Relaxed structures: P-1 HfZrO4(101) [baddeleyite (-101)] on P63mc ZnO(10-10)

1 cell of HfZrO4(101) on 2 of ZnO(10-10), with [010] along [0001]; the film is strained by +0.2% and −4.1% in the plane and +2.0% along its normal. The learned potential PET-MAD placed the film on the substrate, for up to three pairs of terminations. DFT then relaxed up to 6 Å on each side of the interface, with the rest of the substrate held and the rest of the film rigid, and the same atoms of each slab alone.

The strained slab of P-1 HfZrO4(101) [baddeleyite (-101)] alone (10 Hf, 40 O and 10 Zr atoms), relaxed in r2SCAN+rVV10:
60
Lattice="0 5.2019 0 -6.4641 0 0 0 0 33.6" pbc="T T F"
O -3.628 5.027 6.622
O -0.013 3.998 7.562
Hf -1.895 5.048 7.606
O -0.346 1.268 7.786
Hf -5.034 0.132 8.02
O -2.2 3.398 8.699
O -3.069 0.764 8.889
Zr -0.246 2.795 9.302
O -4.815 3.888 9.525
O -5.251 1.351 9.851
Zr -3.368 2.409 10.078
O -1.452 1.852 10.71
O -0.496 4.428 10.729
Hf -5.085 5.01 11.436
O -3.165 3.982 11.586
O -3.622 1.28 11.91
Hf -1.707 0.264 12.003
O -6.293 0.888 12.654
O -5.276 3.484 12.817
Zr -3.386 2.871 13.48
O -1.477 3.917 13.618
O -1.95 1.354 13.908
Zr -0.042 2.399 14.047
O -4.617 1.786 14.706
O -3.601 4.386 14.87
Hf -1.702 5.013 15.49
O -6.255 3.983 15.637
O -0.273 1.299 15.939
Hf -4.83 0.27 16.085
O -2.93 0.901 16.702
O -1.913 3.497 16.866
Zr -0.023 2.884 17.528
O -4.579 3.929 17.667
O -5.051 1.367 17.956
Zr -3.143 2.412 18.095
O -1.254 1.798 18.755
O -0.238 4.399 18.918
Hf -4.803 5.026 19.539
O -2.892 3.996 19.686
O -3.374 1.311 19.987
Hf -1.467 0.283 20.133
O -6.031 0.913 20.751
O -5.015 3.51 20.914
Zr -3.143 2.901 21.604
O -1.232 3.938 21.699
O -1.679 1.389 22.002
Zr -6.231 2.433 22.15
O -4.362 1.857 22.889
O -3.401 4.501 22.901
Hf -1.481 5.049 23.521
O -6.062 4.013 23.747
O -0.037 1.307 24.074
Hf -4.604 0.233 24.297
O -1.776 3.412 24.705
O -2.656 0.825 24.89
Zr -6.281 2.782 25.58
O -4.501 3.927 25.808
O -4.84 1.428 26.042
Zr -2.966 2.489 25.99
O -1.224 2.488 26.992

The interface (10 Hf, 72 O, 32 Zn and 10 Zr atoms), relaxed in r2SCAN+rVV10:
124
Lattice="0 5.2019 0 -6.4641 0 0 0 0 56" pbc="T T F"
O -4.851 3.217 7.067
O -1.619 3.217 7.067
Zn -4.855 5.027 7.391
Zn -1.623 5.027 7.391
Zn -3.235 2.608 7.869
Zn -0.003 2.608 7.869
O -3.239 0.644 7.996
O -0.007 0.644 7.996
O -3.233 3.235 9.825
O -0.001 3.235 9.825
Zn -3.233 5.194 9.898
Zn -0.002 5.194 9.898
Zn -4.849 2.624 10.743
Zn -1.617 2.624 10.743
O -4.849 0.644 10.774
O -1.617 0.644 10.774
Zn -4.848 0.002 12.628
Zn -1.616 0.002 12.628
O -4.848 3.228 12.628
O -1.616 3.228 12.628
O -3.232 0.627 13.562
O 0 0.627 13.562
Zn -3.232 2.603 13.562
Zn 0 2.603 13.562
Zn -3.232 0.002 15.428
Zn 0 0.002 15.428
O -3.232 3.228 15.428
O 0 3.228 15.428
O -4.848 0.627 16.361
O -1.616 0.627 16.361
Zn -4.848 2.603 16.361
Zn -1.616 2.603 16.361
Zn -4.848 0.002 18.227
Zn -1.616 0.002 18.227
O -4.848 3.228 18.227
O -1.616 3.228 18.227
O -3.232 0.627 19.16
O 0 0.627 19.16
Zn -3.232 2.603 19.16
Zn 0 2.603 19.16
Zn -3.232 0.002 21.026
Zn 0 0.002 21.026
O -3.232 3.228 21.026
O 0 3.228 21.026
O -4.848 0.627 21.959
O -1.616 0.627 21.959
Zn -4.848 2.603 21.959
Zn -1.616 2.603 21.959
Zn -1.63 0.016 23.822
O -4.793 3.238 23.809
O -1.586 3.248 23.798
Zn -4.866 0.01 23.852
Zn -6.437 2.576 24.676
Zn -3.173 2.638 24.747
O -0.033 0.607 24.791
O -3.238 0.661 24.774
O -6.313 3.221 26.485
O -3.082 3.312 26.614
Zn -0.175 0.001 26.697
Zn -3.186 0.081 26.657
Zn -4.701 2.515 27.267
O -4.92 0.604 27.478
O -1.722 0.901 27.7
Zn -1.427 2.83 27.692
O -0.471 4.146 28.828
O -3.314 3.95 29.437
Zr -5.134 5.06 29.489
Zr -1.859 0.193 29.849
O -3.632 1.304 29.815
O -0.02 1.186 30.225
O -5.356 3.628 30.916
Hf -3.477 2.813 31.28
O -1.592 3.882 31.445
O -1.996 1.321 31.796
Hf -0.149 2.389 31.951
O -4.74 1.62 32.432
O -3.685 4.263 32.807
Zr -1.832 4.957 33.392
O -6.395 3.907 33.529
O -0.362 1.282 33.817
Zr -4.934 0.209 33.955
O -3.062 0.84 34.626
O -2.046 3.441 34.789
Hf -0.147 2.814 35.41
O -4.7 3.844 35.557
O -5.182 1.327 35.859
Hf -3.275 2.355 36.004
O -1.375 1.725 36.622
O -0.359 4.331 36.785
Zr -4.933 4.944 37.448
O -3.024 3.898 37.586
O -3.496 1.259 37.876
Zr -1.589 0.214 38.015
O -6.163 0.827 38.675
O -5.147 3.429 38.838
Hf -3.248 2.801 39.459
O -1.337 3.831 39.605
O -1.819 1.314 39.907
Hf -6.376 2.342 40.053
O -4.476 1.712 40.671
O -3.46 4.318 40.834
Zr -1.57 4.931 41.496
O -6.125 3.885 41.635
O -0.134 1.246 41.925
Zr -4.69 0.201 42.063
O -2.8 0.814 42.723
O -1.785 3.416 42.886
Hf -6.372 2.794 43.538
O -4.457 3.816 43.639
O -4.907 1.314 43.951
Hf -2.993 2.338 44.113
O -1.122 1.744 44.804
O -0.155 4.37 44.848
Zr -4.704 4.942 45.468
O -2.821 3.878 45.696
O -3.261 1.224 46.024
Zr -1.365 0.121 46.243
O -4.995 3.348 46.711
O -5.889 0.751 46.824
Hf -3.042 2.662 47.534
O -1.27 3.798 47.777
Hf -6.19 2.373 47.944
O -1.597 1.319 47.994
O -4.453 2.318 48.926

The strained slab of P-1 HfZrO4(101) [baddeleyite (-101)] alone (10 Hf, 40 O and 10 Zr atoms), relaxed in r2SCAN+rVV10:
60
Lattice="0 5.2019 0 -6.4641 0 0 0 0 33.6" pbc="T T F"
O -0.379 5.019 6.622
O -3.229 3.955 7.588
Zr -5.105 5.012 7.623
O -3.569 1.247 7.811
Zr -1.784 0.103 8.029
O -5.42 3.325 8.705
O -6.29 0.698 8.94
Hf -3.463 2.754 9.322
O -1.566 3.822 9.541
O -2.006 1.335 9.866
Hf -0.12 2.368 10.087
O -4.665 1.828 10.717
O -3.717 4.388 10.709
Zr -1.839 4.956 11.458
O -6.388 3.908 11.6
O -0.376 1.253 11.914
Zr -4.929 0.22 12.005
O -3.054 0.83 12.689
O -2.039 3.431 12.852
Hf -0.14 2.804 13.473
O -4.693 3.834 13.619
O -5.175 1.317 13.921
Hf -3.267 2.345 14.067
O -1.367 1.715 14.685
O -0.351 4.321 14.848
Zr -4.925 4.934 15.511
O -3.016 3.888 15.649
O -3.489 1.249 15.939
Zr -1.581 0.204 16.077
O -6.156 0.817 16.737
O -5.14 3.419 16.9
Hf -3.241 2.792 17.521
O -1.33 3.821 17.668
O -1.812 1.304 17.97
Hf -6.369 2.333 18.115
O -4.469 1.702 18.733
O -3.452 4.308 18.896
Zr -1.562 4.921 19.559
O -6.117 3.875 19.698
O -0.126 1.236 19.987
Zr -4.682 0.191 20.126
O -2.793 0.804 20.785
O -1.777 3.406 20.949
Hf -6.364 2.784 21.6
O -4.45 3.806 21.701
O -4.9 1.304 22.014
Hf -2.986 2.329 22.176
O -1.115 1.734 22.867
O -0.147 4.36 22.91
Zr -4.697 4.933 23.531
O -2.813 3.868 23.758
O -3.254 1.214 24.087
Zr -1.357 0.111 24.306
O -4.987 3.338 24.773
O -5.881 0.742 24.887
Hf -3.034 2.652 25.597
O -1.263 3.788 25.839
Hf -6.183 2.364 26.006
O -1.589 1.309 26.056
O -4.446 2.308 26.989
